Relaxed structures from a DFT study of these cases:
- solid Al(NH3)Cl3; molecular crystal, 8 formula units per primitive cell
- gaseous Al(NH3)Cl3; 8 formula units per primitive cell

They can include metastable forms, forms that only their symmetry keeps from distorting, and reference structures, such as a clean host or a free molecule. Many lattices were held, and may come from another functional.

The crystal (Al(NH3)Cl3), relaxed in rev-vdW-DF2 with the lattice free:
{"group": "Pbca", "cell": {"a": 9.801, "b": 9.947, "c": 11.471}, "sites": [["Al", "8c", 0.1721, 0.5994, 0.6697], ["Cl", "8c", 0.0469, 0.0775, 0.1716], ["Cl", "8c", 0.15, 0.0689, 0.5652], ["Cl", "8c", 0.2226, 0.6773, 0.8379], ["H", "8c", 0.0342, 0.2433, 0.8665], ["H", "8c", 0.0377, 0.7062, 0.5075], ["H", "8c", 0.1012, 0.6714, 0.089], ["N", "8c", 0.0593, 0.7332, 0.5926]]}

A free molecule (1 Al, 3 Cl, 3 H and 1 N atoms), relaxed in rev-vdW-DF2:
8
pbc="F F F"
H 1.348 -0.981 -0.243
H 0.465 -1.14 1.15
H 1.401 0.206 0.912
Cl -1.681 1.387 1.237
Cl 0.24 1.734 -1.793
Cl -1.796 -1.194 -1.276
N 0.786 -0.468 0.445
Al -0.764 0.455 -0.432
